Relaxed structures from a DFT study of an ordered monolayer of the carboxylic acid C11H5F17O2 (R-COOH → RCOO* + H*, R = 1H,1H,2H,2H-perfluorodecyl, H* on a surface anion) on bare anatase TiO2(101)

They can include metastable forms, forms that only their symmetry keeps from distorting, and reference structures, such as a clean host or a free molecule. Many lattices were held, and may come from another functional. Learned potentials proposed many of the starting structures, and made any amorphous part.

A slab (22 C, 34 F, 10 H, 52 O and 24 Ti atoms), relaxed in rev-vdW-DF2 with the first 18 atoms held:
142
Lattice="-5.6626 -5.1237 0 5.6626 -5.1237 0 0 0 48" pbc="T T F"
O -0.002 -8.722 1
O -1.889 -3.598 1
O 1.886 -3.598 1
O -1.889 -6.62 1.66
O 1.886 -6.62 1.66
O -0.002 -1.496 1.66
Ti -0.001 -7.128 1.879
Ti -1.889 -2.004 1.879
Ti 1.886 -2.004 1.879
Ti -0.002 -9.903 2.408
O -3.777 -5.164 2.402
O -0.002 -5.164 2.402
O 3.773 -5.164 2.402
Ti -1.89 -4.779 2.408
Ti 1.885 -4.779 2.408
O -0.001 -8.077 3.378
O -1.889 -2.953 3.378
O 1.886 -2.953 3.378
O -1.887 -5.211 4.483
O 1.884 -5.211 4.484
O -0.002 -0.084 4.485
Ti -0.002 -8.595 5.325
Ti -1.891 -3.461 5.32
Ti 1.887 -3.461 5.321
O -1.889 -8.168 5.392
O 1.884 -8.168 5.391
O -0.002 -3.049 5.4
O -3.775 -6.678 5.987
O -0.003 -6.675 5.994
O 3.771 -6.678 5.987
Ti -1.888 -6.306 6.072
Ti 1.883 -6.307 6.072
Ti -0.003 -1.186 6.084
O -0.003 -9.601 6.896
O -1.905 -4.485 6.887
O 1.898 -4.485 6.887
O -0.004 -1.559 8.028
O -1.885 -6.682 8.058
O 1.879 -6.683 8.057
Ti -0.004 -10.011 8.831
Ti -1.892 -4.867 8.813
Ti 1.883 -4.867 8.813
O -3.786 -4.469 8.945
O -0.005 -4.496 8.912
O 3.777 -4.47 8.948
O -1.89 -2.997 9.512
O 1.881 -2.998 9.512
O -0.005 -8.131 9.615
Ti -1.893 -7.74 9.672
Ti 1.884 -7.74 9.669
Ti -0.005 -2.635 9.658
O -1.893 -5.887 10.434
O 1.877 -5.889 10.432
O -0.003 -0.837 10.391
O -2.017 -8.051 11.623
O 2.006 -8.055 11.622
O -0.007 -3.031 11.594
Ti -1.872 -6.188 12.344
Ti 1.854 -6.186 12.345
Ti -0.005 -1.189 12.352
O -3.779 -5.875 12.517
O -0.01 -5.854 12.458
O 3.765 -5.88 12.51
O -0.007 -9.444 12.688
O 1.907 -4.413 13.246
Ti -3.84 -4.012 13.169
Ti 3.826 -4.024 13.167
O -1.924 -4.411 13.253
Ti -0.009 -3.898 13.34
O -0.003 -2.184 13.927
O -1.82 -7.335 13.981
O 1.788 -7.327 13.977
H -1.194 -7.131 14.734
H 1.154 -7.094 14.727
O 4.507 -4.528 15.042
O -4.54 -4.509 15.057
O -0.011 -4.617 15.213
C -0.018 -9.706 15.63
O 0.014 -6.765 15.879
C -0.071 -5.518 16.116
C -0.053 -9.851 17.136
H 1.599 -8.456 17.332
H 1.492 -3.68 17.381
H -0.264 -0.663 17.372
H -0.921 -9.273 17.488
C -0.223 -5.035 17.535
H -0.97 -4.227 17.553
H -3.631 -5.011 17.738
C -4.426 -4.253 17.815
C 1.129 -4.49 18.034
H 1.885 -5.291 18.054
H -0.556 -5.864 18.173
C 0.995 -9.067 19.281
F 0.06 -8.05 19.4
F -2.907 -7.534 19.396
F 2.766 -7.499 19.357
C 0.958 -3.952 19.441
F 0.096 -2.868 19.424
F -5.179 -5.044 19.932
F -2.454 -4.49 19.892
F 3.194 -4.513 19.974
C -3.372 -3.482 20.025
C 2.291 -3.492 20.109
F 0.389 -4.919 20.237
C 2.146 -8.252 21.549
F -1.691 -6.658 21.647
C 2.182 -3.112 21.627
F -1.688 -1.594 21.614
F 1.25 -7.228 21.661
F 1.259 -2.112 21.741
F -1.231 -8.77 22.177
F -4.005 -4.229 22.19
F -1.287 -3.717 22.151
C -2.145 -7.765 22.303
F 1.742 -4.213 22.303
C -2.18 -2.692 22.26
C -2.298 -7.415 23.833
C -2.337 -2.342 23.788
F 2.43 -6.443 23.911
F -0.481 -5.867 23.9
F -0.523 -0.787 23.872
F -3.201 -6.398 23.95
F -0.06 -7.987 24.432
F -2.82 -3.443 24.432
F -0.09 -2.911 24.379
C -0.968 -6.972 24.539
F 2.889 -3.391 24.485
C -1.002 -1.902 24.497
C -1.153 -1.572 26.024
C -1.124 -6.626 26.061
F 3.621 -5.671 26.177
F -2.018 -5.607 26.204
F -4.973 -5.152 26.181
F 0.732 -5.094 26.179
F -1.584 -7.724 26.73
F -1.619 -2.674 26.681
F 1.086 -2.126 26.717
C 0.167 -1.137 26.745
F 1.102 -7.181 26.776
C 0.196 -6.18 26.773
F -0.132 -0.865 28.036
F -0.102 -5.863 28.055

A slab (22 C, 34 F, 10 H, 52 O and 24 Ti atoms), relaxed in rev-vdW-DF2 with the first 18 atoms held:
142
Lattice="-9.4376 5.1237 0 -1.8875 -5.1237 0 0 0 48" pbc="T T F"
O -1.889 -3.598 1
O -7.552 1.525 1
O -3.777 1.525 1
O -7.552 -1.496 1.66
O -3.777 -1.496 1.66
O -9.44 3.627 1.66
Ti -5.664 -2.004 1.879
Ti -1.889 -2.004 1.879
Ti -7.551 3.12 1.879
Ti -1.89 -4.779 2.408
O -9.439 -0.04 2.402
O -5.664 -0.04 2.402
O -1.889 -0.04 2.402
Ti -7.552 0.345 2.408
Ti -3.777 0.345 2.408
O -5.664 -2.953 3.378
O -1.889 -2.953 3.378
O -7.552 2.171 3.378
O -7.548 -0.093 4.487
O -3.779 -0.091 4.486
O -9.437 5.035 4.473
Ti -1.889 -3.472 5.32
Ti -7.548 1.649 5.323
Ti -3.776 1.655 5.323
O -3.778 -3.053 5.397
O -9.436 2.066 5.393
O -5.662 2.071 5.395
O -5.663 -1.561 5.995
O -1.892 -1.558 5.976
O -7.547 3.565 5.985
Ti -7.552 -1.192 6.082
Ti -3.776 -1.189 6.075
Ti -9.439 3.93 6.064
O -1.893 -4.492 6.882
O -7.537 0.629 6.894
O -3.783 0.635 6.893
O -9.445 3.545 8.009
O -7.544 -1.575 8.063
O -3.77 -1.562 8.058
Ti -1.887 -4.899 8.814
Ti -7.545 0.228 8.821
Ti -3.777 0.248 8.819
O -9.435 0.608 8.916
O -1.892 0.646 8.931
O -5.658 0.628 8.958
O -1.887 -3.027 9.55
O -7.542 2.11 9.507
O -5.668 -3.008 9.563
Ti -9.435 2.479 9.626
Ti -3.769 -2.636 9.665
Ti -5.665 2.486 9.695
O -7.534 -0.803 10.446
O -3.773 -0.779 10.438
O -9.455 4.287 10.371
O -9.356 2.108 11.545
O -3.81 -2.95 11.607
O -5.712 2.131 11.666
Ti -3.795 -1.094 12.339
Ti -9.399 3.926 12.328
Ti -7.59 -1.097 12.367
O -9.423 -0.808 12.493
O -1.894 -0.785 12.49
O -5.665 -0.695 12.487
O -1.875 -4.353 12.716
Ti -3.675 -4.063 13.159
O -3.748 0.683 13.239
Ti -9.474 1.205 13.238
O -7.584 0.695 13.266
Ti -5.66 1.111 13.293
O -9.449 2.899 13.895
O -3.851 -2.257 13.974
O -5.55 2.935 14.007
H -4.47 -2.081 14.735
H -6.804 -1.932 14.772
O -10.212 0.54 15.038
O -1.162 0.504 15.031
O -5.636 0.562 15.242
C -1.904 -4.897 15.54
O -5.705 -1.604 15.851
C -5.433 -0.384 16.081
H -9.645 3.516 16.523
C -9.457 4.565 16.825
H -9.178 -0.767 16.979
H -3.953 0.654 17.189
H -0.878 -0.24 17.432
C -4.819 0.005 17.407
C -10.029 -0.441 17.596
H -3.757 -1.878 17.709
H -9.845 0.604 17.894
H -5.549 0.646 17.934
C -4.429 -1.203 18.263
H -5.319 -1.783 18.549
F -8.153 2.483 18.517
C -8.18 3.835 18.848
F -7.715 -1.115 19.099
F -2.542 -0.093 19.183
C -3.715 -0.755 19.521
F -9.348 4.056 19.541
F -2.422 -2.713 19.826
C -8.885 -1.015 19.82
F -4.49 0.147 20.214
F -9.005 0.274 20.261
C -3.338 -1.93 20.484
F -6.35 1.97 20.635
F -4.465 -2.679 20.702
C -6.899 3.148 21.056
F -8.151 2.901 21.534
F -6.773 -0.872 21.698
F -1.713 -0.666 21.689
C -2.777 -1.501 21.885
F -1.454 -3.484 22.154
C -7.919 -1.395 22.228
F -3.77 -0.822 22.529
C -2.313 -2.668 22.829
F -8.628 -0.393 22.821
F -4.657 1.87 22.778
F -3.414 -3.387 23.201
C -5.635 2.656 23.309
F -6.728 1.882 23.583
F -9.781 3.406 23.782
C -1.586 -2.161 24.131
F -5.971 -1.003 24.351
C -7.004 -1.848 24.654
F -2.292 -1.12 24.663
F -10.453 0.698 24.665
C -1.426 -3.26 25.243
F -8.012 -1.132 25.23
F -3.665 1.429 25.177
C -4.618 2.239 25.718
F -2.639 -3.468 25.834
F -8.57 2.184 25.826
F -5.68 1.474 26.11
C -9.826 2.256 26.35
F -4.767 -1.549 26.718
F -0.634 -1.585 26.752
C -5.888 -2.245 27.008
F -9.667 0.056 27.296
F -6.77 -1.423 27.618
C -9.84 1.354 27.628
F -3.678 1.879 27.861
F -1.558 -3.638 28.312
F -8.819 1.737 28.429

A slab (22 C, 34 F, 10 H, 52 O and 24 Ti atoms), relaxed in rev-vdW-DF2 with the first 18 atoms held:
142
Lattice="-9.4376 5.1237 0 -1.8875 -5.1237 0 0 0 48" pbc="T T F"
O -1.889 -3.598 1
O -7.552 1.525 1
O -3.777 1.525 1
O -7.552 -1.496 1.66
O -3.777 -1.496 1.66
O -9.44 3.627 1.66
Ti -5.664 -2.004 1.879
Ti -1.889 -2.004 1.879
Ti -7.551 3.12 1.879
Ti -1.89 -4.779 2.408
O -9.439 -0.04 2.402
O -5.664 -0.04 2.402
O -1.889 -0.04 2.402
Ti -7.552 0.345 2.408
Ti -3.777 0.345 2.408
O -5.664 -2.953 3.378
O -1.889 -2.953 3.378
O -7.552 2.171 3.378
O -7.551 -0.094 4.485
O -3.779 -0.092 4.488
O -9.438 5.036 4.47
Ti -1.887 -3.457 5.332
Ti -7.549 1.643 5.325
Ti -3.778 1.645 5.319
O -3.779 -3.055 5.398
O -9.435 2.069 5.391
O -5.662 2.064 5.4
O -5.665 -1.561 5.987
O -1.89 -1.56 5.982
O -7.549 3.564 5.986
Ti -9.433 3.949 6.033
Ti -7.551 -1.195 6.084
Ti -3.783 -1.198 6.086
O -1.893 -4.494 6.881
O -7.539 0.623 6.894
O -3.774 0.629 6.899
O -9.445 3.553 8.006
O -7.541 -1.588 8.056
O -3.791 -1.583 8.055
Ti -1.886 -4.888 8.845
Ti -7.547 0.203 8.827
Ti -3.778 0.219 8.814
O -9.432 0.611 8.909
O -1.893 0.617 8.947
O -5.659 0.611 8.956
O -1.888 -3.025 9.52
O -7.549 2.102 9.509
O -5.666 -3.034 9.588
Ti -9.424 2.509 9.553
Ti -3.779 -2.661 9.693
Ti -5.667 2.465 9.696
O -7.536 -0.826 10.44
O -3.76 -0.824 10.428
O -9.423 4.286 10.404
O -9.442 2.076 11.506
O -3.742 -3 11.641
O -5.747 2.094 11.64
Ti -3.762 -1.132 12.329
Ti -7.549 -1.186 12.371
O -9.43 -0.827 12.447
O -1.864 -0.744 12.446
Ti -9.416 3.93 12.429
O -5.655 -0.788 12.457
Ti -9.429 1.159 13.034
O -3.775 0.713 13.077
O -7.582 0.633 13.228
O -1.841 -4.494 13.254
Ti -3.763 -4.054 13.291
Ti -5.665 1.065 13.297
O -9.435 2.781 13.895
O -3.678 -2.224 13.997
O -5.573 2.86 13.999
H -3.17 -1.963 14.854
H -6.933 -1.945 14.912
O -5.629 0.341 15.101
O -1.981 0.381 15.092
C -1.569 -0.554 15.911
H -10.829 -0.188 15.854
O -6.268 -1.592 16.057
O -2.199 -1.618 16.075
C -5.68 -0.479 16.095
C -0.288 -0.22 16.633
H -2.269 -4.312 17.009
H -4.116 0.573 17.056
C -5.004 -0.006 17.354
H -9.125 2.929 17.352
F -8.895 -0.768 17.729
C -9.357 3.931 17.747
H -4.032 -1.894 17.844
H -5.696 0.719 17.824
C -4.657 -1.129 18.332
H -0.758 -1.3 18.448
C -10.035 -0.693 18.514
H -5.564 -1.617 18.717
F -10.186 0.641 18.858
F -2.7 0.031 19.029
C -3.88 -0.549 19.493
F -7.509 2.365 19.497
C -7.898 3.639 19.835
F -2.591 -2.459 20.013
F -7.579 -0.619 20.129
F -4.598 0.461 20.093
F -9.093 3.57 20.497
C -3.487 -1.593 20.586
C -8.731 -0.885 20.823
F -4.608 -2.303 20.928
F -9.219 0.284 21.323
F -1.898 -0.1 21.573
F -5.636 2.324 21.551
C -2.893 -0.981 21.904
C -6.485 3.279 22.02
F -1.394 -2.81 22.306
F -3.9 -0.302 22.523
F -7.623 2.671 22.466
F -6.731 -0.273 22.768
C -2.301 -2.01 22.931
C -7.713 -1.102 23.238
F -3.323 -2.786 23.4
F -6.076 -2.775 23.712
F -0.377 -0.843 23.724
F -8.678 -0.354 23.842
C -1.581 -1.325 24.153
C -7.076 -2.062 24.302
F -2.333 -0.282 24.606
F -6.157 2.192 24.727
F -10.324 1.623 24.872
F -5.3 -0.735 25.174
C -1.334 -2.305 25.355
C -6.458 -1.349 25.557
F -8.481 3.287 25.837
F -2.521 -2.507 26.001
F -7.311 -0.406 26.051
F -3.521 1.737 26.302
C -9.725 3.351 26.391
C -6.119 -2.322 26.736
F -0.577 -0.471 26.69
F -5.361 2.361 27.333
F -9.483 1.24 27.506
F -5.383 -1.651 27.651
C -9.67 2.559 27.738
F -1.365 -2.398 28.452
F -8.629 3.024 28.466

A slab (11 C, 17 F, 5 H, 34 O and 16 Ti atoms), relaxed in rev-vdW-DF2 with the first 12 atoms held:
83
Lattice="1.8875 5.1237 0 -7.5501 0 0 0 0 48" pbc="T T F"
O -3.777 1.525 1
O -0.002 1.525 1
O -5.664 3.627 1.66
O -1.889 3.627 1.66
Ti -3.776 3.12 1.878
Ti -0.001 3.12 1.878
Ti -3.777 0.345 2.408
Ti -0.002 0.345 2.408
O -3.777 5.083 2.402
O -0.002 5.083 2.402
O -3.776 2.171 3.378
O -0.001 2.171 3.378
O -5.668 5.034 4.487
O -1.886 5.037 4.479
Ti -3.779 1.653 5.323
Ti -0.002 1.652 5.321
O -5.667 2.071 5.398
O -1.887 2.072 5.394
O -3.78 3.569 5.974
O 0.001 3.566 5.999
Ti -5.664 3.934 6.083
Ti -1.89 3.934 6.071
O -3.781 0.64 6.889
O 0.003 0.633 6.893
O -1.914 3.552 8.021
O -5.638 3.563 8.07
Ti -3.781 0.236 8.823
Ti 0.005 0.25 8.817
O -1.89 0.621 8.926
O -5.662 0.652 8.949
O 0.005 2.134 9.492
O -3.781 2.097 9.601
Ti -1.89 2.488 9.635
Ti -5.666 2.501 9.693
O -1.911 4.295 10.382
O -5.64 4.356 10.453
O -1.766 2.122 11.562
O -5.776 2.185 11.659
Ti -1.842 3.965 12.333
Ti -5.694 4.062 12.362
O -3.772 4.382 12.506
O 0.012 4.376 12.48
O -3.759 0.808 12.753
Ti -5.57 1.078 13.2
Ti -1.896 1.225 13.239
O 0.001 0.668 13.343
O -1.883 2.926 13.902
O -5.661 2.898 14.014
H -5.396 3.22 14.896
O -4.908 0.505 15.066
O -2.633 0.521 15.063
C -3.761 0.127 15.505
H -0.301 3.057 15.764
H -2.751 3.606 16.504
F 1.509 4.521 16.513
C -1.881 4.263 16.65
C -0.621 3.397 16.762
H -0.886 2.497 17.336
C 0.579 4.056 17.437
F -5.584 2.148 17.549
H -2.066 4.824 17.581
F -1.67 0.024 18.202
C -6.196 3.067 18.368
F -4.375 4.617 18.649
F -3.429 2.087 19.014
F 0.452 2.4 19.153
C -5.141 3.714 19.336
C -4.168 2.679 20.002
F -5.827 4.373 20.31
F -2.171 3.934 20.35
F -4.922 1.724 20.626
C -3.15 3.277 21.046
F -2.154 1.101 21.168
F -0.179 2.76 21.801
C -2.487 2.171 21.947
F -3.778 4.167 21.862
C -1.198 2.65 22.697
F -3.405 1.773 22.877
F -1.431 3.874 23.259
F -0.59 0.425 23.364
C -0.712 1.689 23.833
F 0.498 2.11 24.263
F -1.566 1.692 24.876

A slab (11 C, 17 F, 5 H, 34 O and 16 Ti atoms), relaxed in rev-vdW-DF2 with the first 12 atoms held:
83
Lattice="1.8875 5.1237 0 -7.5501 0 0 0 0 48" pbc="T T F"
O -3.777 1.525 1
O -0.002 1.525 1
O -5.664 3.627 1.66
O -1.889 3.627 1.66
Ti -3.776 3.12 1.878
Ti -0.001 3.12 1.878
Ti -3.777 0.345 2.408
Ti -0.002 0.345 2.408
O -3.777 5.083 2.402
O -0.002 5.083 2.402
O -3.776 2.171 3.378
O -0.001 2.171 3.378
O -5.669 5.033 4.486
O -1.887 5.037 4.479
Ti -3.78 1.653 5.323
Ti -0.003 1.655 5.323
O -5.667 2.072 5.397
O -1.889 2.072 5.393
O -3.781 3.569 5.975
O 0 3.565 5.999
Ti -5.664 3.936 6.079
Ti -1.892 3.934 6.071
O -3.783 0.638 6.889
O 0.002 0.632 6.891
O -1.917 3.549 8.021
O -5.639 3.562 8.071
Ti -3.784 0.232 8.825
Ti 0.002 0.247 8.819
O -5.664 0.65 8.947
O -1.893 0.617 8.925
O 0.003 2.131 9.489
O -3.784 2.093 9.602
Ti -1.892 2.483 9.635
Ti -5.668 2.5 9.69
O -1.915 4.29 10.383
O -5.641 4.354 10.453
O -1.766 2.113 11.561
O -5.783 2.182 11.659
Ti -1.843 3.952 12.334
Ti -5.692 4.055 12.363
O -3.775 4.37 12.51
O 0.011 4.36 12.485
O -3.762 0.799 12.744
Ti -5.571 1.074 13.197
Ti -1.898 1.212 13.239
O 0.001 0.667 13.335
O -1.9 2.911 13.901
O -5.658 2.898 14.027
H -5.214 3.144 14.86
O -4.902 0.522 15.056
O -2.631 0.477 15.053
C -3.765 0.097 15.488
H -0.092 3.331 15.831
H -2.825 3.584 16.406
C -1.942 4.205 16.603
C -0.697 3.315 16.751
H -1.005 2.274 16.924
F -5.178 3.219 17.195
H -2.166 4.751 17.536
F 0.609 5.039 17.768
F -6.438 1.529 17.877
C 0.163 3.736 17.918
C -6.119 2.835 18.129
F -3.235 2.616 18.874
F -0.575 3.717 19.088
F -4.333 0.838 19.616
C -5.512 2.904 19.571
C -4.142 2.181 19.798
F -5.355 4.221 19.908
F -6.411 2.316 20.409
F -1.566 1.263 20.536
C -3.536 2.427 21.232
F -3.039 3.696 21.265
C -2.389 1.427 21.611
F -2.959 0.228 21.916
F -4.52 2.313 22.169
F -0.616 2.805 22.415
F -0.042 0.011 22.604
C -1.521 1.884 22.836
C -0.721 0.73 23.528
F -2.327 2.452 23.783
F 0.349 5.031 24.216
F 0.165 1.275 24.39

A slab (11 C, 17 F, 5 H, 34 O and 16 Ti atoms), relaxed in rev-vdW-DF2 with the first 12 atoms held:
83
Lattice="1.8875 5.1237 0 -7.5501 0 0 0 0 48" pbc="T T F"
O -3.777 1.525 1
O -0.002 1.525 1
O -5.664 3.627 1.66
O -1.889 3.627 1.66
Ti -3.776 3.12 1.878
Ti -0.001 3.12 1.878
Ti -3.777 0.345 2.408
Ti -0.002 0.345 2.408
O -3.777 5.083 2.402
O -0.002 5.083 2.402
O -3.776 2.171 3.378
O -0.001 2.171 3.378
O -5.667 5.033 4.487
O -1.887 5.037 4.478
Ti 0.002 1.646 5.334
Ti -3.784 1.665 5.311
O -5.665 2.07 5.4
O -1.89 2.075 5.389
O -3.78 3.569 5.975
O 0 3.565 6.002
Ti -5.667 3.946 6.088
Ti -1.888 3.928 6.059
O -3.777 0.641 6.883
O -0.007 0.63 6.895
O -1.917 3.553 8.024
O -5.634 3.558 8.066
Ti -3.798 0.266 8.783
Ti 0.008 0.217 8.866
O -5.665 0.642 8.944
O -1.896 0.626 8.929
O 0.001 2.13 9.486
O -3.781 2.096 9.608
Ti -1.876 2.475 9.614
Ti -5.671 2.518 9.702
O -1.911 4.307 10.369
O -5.671 4.331 10.461
O -5.808 2.137 11.633
O -1.74 2.159 11.594
Ti -1.937 4.076 12.238
Ti -5.678 3.933 12.509
O -3.799 4.326 12.5
O -0.017 4.38 12.545
O -3.796 0.822 12.709
Ti -1.918 1.12 13.146
Ti -5.672 1.167 13.267
O -0.014 0.684 13.355
O -5.63 2.845 14.008
O -1.961 2.978 13.955
H -2.743 3.112 14.528
O -2.642 0.697 15.012
O -4.89 0.38 15.068
C -3.712 0.219 15.532
H 0.221 3.571 16.194
H -2.284 3.636 16.741
C -1.645 4.533 16.8
C -0.17 4.188 17.021
H 0.423 5.114 17.042
H -3.932 0.011 17.635
F -5.441 2.402 17.712
F -0.51 2.192 18.286
C 0.065 3.453 18.319
F -5.349 4.496 18.447
C -5.957 3.282 18.635
F -0.52 4.124 19.372
F -3.597 1.628 19.484
C -5.6 2.787 20.079
F -3.417 3.759 20.079
F -6.241 1.6 20.296
C -4.062 2.585 20.344
F -6.059 3.713 20.969
F -1.603 1.189 21.196
C -3.709 2.14 21.814
F -4.284 0.921 22.032
F -1.612 3.273 21.966
C -2.167 2.035 22.107
F -4.237 3.042 22.69
F -7.22 0.567 23.005
C -1.816 1.516 23.545
F -2.338 0.268 23.718
F 0.314 2.625 23.774
C -0.283 1.417 23.855
F -2.359 2.359 24.471
F -0.138 0.946 25.115

A slab (22 C, 34 F, 10 H, 84 O and 40 Ti atoms), relaxed in rev-vdW-DF2 with the first 30 atoms held:
190
Lattice="-7.5501 -10.2475 0 5.6626 -5.1237 0 0 0 48" pbc="T T F"
O -1.89 -13.846 1
O -3.777 -8.722 1
O -0.002 -8.722 1
O -1.89 -3.598 1
O 1.886 -3.598 1
O -3.777 -11.744 1.66
O -0.002 -11.744 1.66
O -1.889 -6.62 1.66
O 1.886 -6.62 1.66
O -0.002 -1.496 1.66
Ti -1.889 -12.252 1.878
Ti -3.776 -7.128 1.878
Ti -0.001 -7.128 1.878
Ti 3.774 -7.128 1.878
Ti 1.886 -2.004 1.878
Ti -1.89 -15.026 2.408
O -5.664 -10.288 2.402
O -1.889 -10.288 2.402
Ti -3.777 -9.903 2.408
Ti -0.002 -9.903 2.408
O -3.777 -5.164 2.402
O -0.002 -5.164 2.402
O 3.773 -5.164 2.402
Ti -1.89 -4.779 2.408
Ti 1.885 -4.779 2.408
O -1.889 -13.2 3.378
O -3.776 -8.077 3.378
O -0.002 -8.077 3.378
O -1.889 -2.953 3.378
O 1.886 -2.953 3.378
O -3.775 -10.331 4.465
O -0.001 -10.337 4.482
O -1.885 -5.212 4.482
O 1.888 -5.219 4.484
O -0.005 -0.094 4.484
Ti -1.888 -13.732 5.333
Ti -3.776 -8.577 5.326
Ti 0.005 -8.592 5.322
Ti -1.885 -3.474 5.328
Ti 1.879 -3.473 5.324
O -3.778 -13.305 5.389
O -5.664 -8.175 5.39
O -1.884 -8.176 5.393
O 1.889 -8.178 5.395
O -0.002 -3.057 5.398
O -5.667 -11.807 5.973
O -1.886 -11.804 5.979
Ti -3.776 -11.432 6.022
O -3.776 -6.681 5.977
O 0.004 -6.685 5.995
O 3.775 -6.682 5.993
Ti -0.007 -11.437 6.068
Ti -1.883 -6.313 6.073
Ti 1.893 -6.312 6.074
Ti 0 -1.182 6.087
O -1.873 -14.746 6.893
O -3.784 -9.612 6.879
O 0.009 -9.621 6.888
O -1.886 -4.49 6.897
O 1.871 -4.5 6.891
O -3.777 -11.821 7.978
O -1.902 -6.704 8.024
O 0.019 -11.823 8.059
O 1.903 -6.705 8.067
O -0.009 -1.581 8.06
Ti -3.778 -10.004 8.816
Ti 0.013 -10.012 8.813
Ti -1.88 -4.902 8.835
Ti 1.876 -4.9 8.823
Ti -1.888 -15.181 8.867
O -1.885 -9.644 8.92
O 1.897 -9.61 8.948
O 3.773 -4.523 8.896
O -5.663 -9.621 8.95
O -0.007 -4.513 8.96
O -1.886 -13.259 9.498
Ti -3.777 -12.888 9.514
O 0.009 -8.133 9.489
O 1.885 -3.018 9.481
O -3.779 -8.169 9.584
Ti -1.88 -7.776 9.632
O -1.885 -3.033 9.617
Ti -5.677 -7.765 9.669
Ti 1.892 -7.763 9.681
Ti 0.004 -2.628 9.706
O -3.796 -11.119 10.354
O 0.03 -11.035 10.439
O -1.91 -5.98 10.393
O 1.904 -5.92 10.456
O -0.01 -0.814 10.455
O -3.781 -13.322 11.483
O -1.764 -8.167 11.558
O -5.772 -8.087 11.639
O 0.127 -3.016 11.618
O 1.769 -8.107 11.655
Ti -3.757 -11.42 12.309
Ti -0.036 -11.333 12.345
Ti -1.831 -6.344 12.342
O -1.891 -11.049 12.438
Ti 1.887 -6.254 12.364
O -5.668 -11.022 12.516
O -3.772 -5.922 12.511
O 0.021 -5.937 12.512
O 3.771 -5.932 12.492
Ti -0.016 -1.209 12.508
O -3.771 -9.488 12.721
O -1.866 -4.368 12.74
Ti 3.795 -3.93 13.056
Ti -5.608 -9.187 13.177
Ti 1.989 -9.225 13.188
Ti -1.916 -9.089 13.228
O -1.896 -14.714 13.305
O -0.008 -9.619 13.326
O 1.905 -4.484 13.318
Ti -0.003 -3.981 13.256
O -3.761 -12.533 13.839
O -1.922 -7.4 13.909
O -0.05 -12.482 14.003
O 1.905 -7.408 14.032
O -0.035 -2.3 13.992
H 0.384 -12.237 14.84
H 2.404 -7.182 14.839
O -4.912 -9.644 15.028
O -0.727 -4.757 15.048
O -2.65 -9.871 15.051
O -3.001 -4.659 15.05
C -3.812 -10.104 15.513
C -1.869 -5.079 15.501
H -2.494 -12.307 15.88
H -0.521 -7.474 15.966
F 3.728 -5.993 16.066
F 2.888 -3.486 16.332
F -1.802 -14.625 16.491
H -2.86 -6.596 16.578
H -5.015 -11.331 16.725
C -3.981 -10.964 16.747
C -1.945 -5.998 16.691
C -2.975 -12.124 16.852
C -0.723 -6.9 16.886
H 0.176 -6.316 17.134
F 0.3 -2.017 17.06
F 0.067 -9.821 17.203
C -3.698 -13.386 17.267
C 4.048 -5.757 17.387
C 4.779 -4.381 17.457
F -1.652 -2.957 17.539
H -2.187 -11.921 17.591
H -3.902 -10.299 17.624
H -2.093 -5.358 17.576
F -2.194 -8.543 17.76
C -0.81 -1.911 17.835
C -1.011 -7.866 18.013
F 2.886 -5.706 18.098
C 0.071 -8.955 18.268
F 1.299 -8.352 18.322
F 3.183 -2.949 18.463
F -2.153 -14.522 18.676
F -0.12 -12.019 18.797
F 0.446 -4.231 18.793
F -3.821 -5.887 19.085
F -1.186 -7.188 19.211
C -0.386 -2.056 19.347
F 0.803 -1.417 19.534
C 0.59 -11.164 19.602
C -0.129 -9.776 19.598
F -1.461 -10.007 19.792
C -0.218 -3.56 19.784
F -3.952 -8.546 19.87
F -1.462 -4.107 19.931
F 4.333 -6.604 20.145
F 0.351 -9.041 20.642
F -5.951 -8.839 20.793
F 1.13 -6.064 20.773
C -4.729 -8.252 20.955
C -4.933 -6.694 21.026
F 1.869 -3.404 20.951
F -3.839 -11.008 21.147
C 0.565 -3.76 21.126
F -3.862 -6.128 21.653
C 0.569 -5.227 21.675
F -0.393 -11.563 21.756
F -0.677 -5.657 21.963
F 0.006 -2.957 22.079
C -4.04 -8.864 22.217
F -2.713 -8.555 22.187
C -4.168 -10.422 22.322
F -5.426 -10.78 22.654
F 1.306 -5.253 22.808
F -3.325 -10.866 23.279
F -4.6 -8.323 23.34
